Relaxed surfaces of Pd6Te (R-3m)

Miller indices refer to the conventional cell with roughly a = 4.5 Å, c = 19.4 Å. A slab's termination, or an adsorbate's site, needn't be the most stable one. Unless it was free, the lattice is the bulk crystal's, which may come from another functional.

A (10-11) slab (48 Pd and 8 Te atoms), relaxed in r2SCAN:
56
Lattice="6.8893 0 0 2.9222 8.4846 0 0 0 29.5125" pbc="T T F"
Te 0.023 0.054 7.415
Pd 4.36 0.704 7.793
Pd 5.731 5.045 7.973
Pd 1.879 1.783 8.34
Pd 3.124 5.93 8.281
Pd 6.169 2.506 8.64
Pd 7.53 6.786 8.899
Pd 5.082 7.65 9.041
Pd 3.791 3.442 9.204
Pd 8.025 4.24 9.676
Pd 6.465 0.07 10.017
Pd 3.806 0.943 10.398
Pd 5.418 5.307 10.542
Te 2.844 6.005 10.874
Te 1.418 1.894 10.968
Pd 5.785 2.662 11.36
Pd 7.32 7.002 11.628
Pd 3.279 3.617 12.032
Pd 4.663 7.826 11.958
Pd 7.523 4.436 12.477
Pd 6.127 0.297 12.718
Pd 3.676 1.053 13.075
Pd 5.189 5.374 13.187
Pd 2.545 6.165 13.588
Pd 1.18 2.014 13.695
Pd 5.413 2.841 14.111
Pd 6.876 7.162 14.339
Te 4.322 7.961 14.71
Te 2.983 3.76 14.802
Pd 7.318 4.558 15.174
Pd 5.86 0.395 15.402
Pd 3.203 1.222 15.818
Pd 4.76 5.555 15.924
Pd 9.006 6.347 16.326
Pd 7.596 2.183 16.438
Pd 5.146 2.939 16.794
Pd 6.672 7.284 17.036
Pd 4.026 8.104 17.481
Pd 2.642 3.894 17.555
Pd 6.875 4.718 17.885
Pd 5.488 0.574 18.152
Te 2.965 1.342 18.545
Te 4.462 5.716 18.638
Pd 8.777 6.413 18.971
Pd 7.467 2.292 19.115
Pd 4.807 3.166 19.496
Pd 6.17 7.481 19.837
Pd 3.514 8.279 20.308
Pd 2.224 4.071 20.472
Pd 6.665 4.935 20.614
Pd 5.104 0.73 20.873
Pd 2.504 1.453 21.172
Pd 4.181 5.791 21.232
Pd 8.464 6.675 21.539
Pd 6.913 2.531 21.719
Te 4.36 3.181 22.098

A (21-34) slab (48 Pd and 8 Te atoms), relaxed in r2SCAN with the first 22 atoms held:
56
Lattice="6.8893 0 0 2.9222 11.5058 0 0 0 25.3409" pbc="T T F"
Te 8.35 7.503 10.564
Pd 1.785 4.796 10.776
Pd 2.251 2.053 10.942
Pd 5.412 10.873 11.18
Pd 5.861 8.135 11.352
Pd 6.1 5.45 11.59
Pd 6.565 2.707 11.757
Te 0 0 11.968
Pd 3.246 8.799 12.18
Pd 3.712 6.056 12.346
Pd 3.951 3.371 12.585
Pd 4.4 0.632 12.756
Pd 7.561 9.453 12.995
Pd 8.026 6.71 13.161
Te 1.461 4.003 13.372
Pd 1.785 1.296 13.584
Pd 5.173 10.059 13.75
Pd 5.412 7.374 13.989
Pd 5.861 4.636 14.16
Pd 6.1 1.95 14.399
Pd 9.487 10.713 14.565
Te 2.922 8.006 14.777
Pd 4.396 7.538 7.402
Pd 4.795 4.887 7.545
Pd 4.974 2.133 7.744
Te 8.282 10.946 7.854
Pd 8.732 8.261 8.086
Pd 2.341 5.597 8.176
Pd 2.424 2.91 8.409
Pd 2.942 0.193 8.583
Pd 6.21 9.005 8.737
Te 6.841 3.606 8.932
Pd 6.651 6.312 8.944
Pd 0.339 0.907 9.277
Pd 3.783 9.704 9.334
Pd 3.974 6.914 9.874
Pd 4.385 4.09 10.028
Pd 4.666 1.409 10.275
Pd 8.081 10.203 10.392
Pd 3.192 5.306 14.949
Pd 3.684 2.594 15.065
Pd 6.888 11.419 15.313
Pd 7.299 8.595 15.466
Pd 7.489 5.805 16.007
Pd 1.122 3.096 16.064
Te 1.509 0.397 16.409
Pd 4.622 9.197 16.397
Pd 5.062 6.504 16.604
Pd 5.408 3.81 16.758
Pd 5.926 1.093 16.931
Pd 8.932 9.912 17.165
Pd 2.54 7.248 17.255
Te 2.991 4.563 17.486
Pd 3.377 1.871 17.596
Pd 6.478 10.622 17.796
Pd 6.877 7.971 17.939
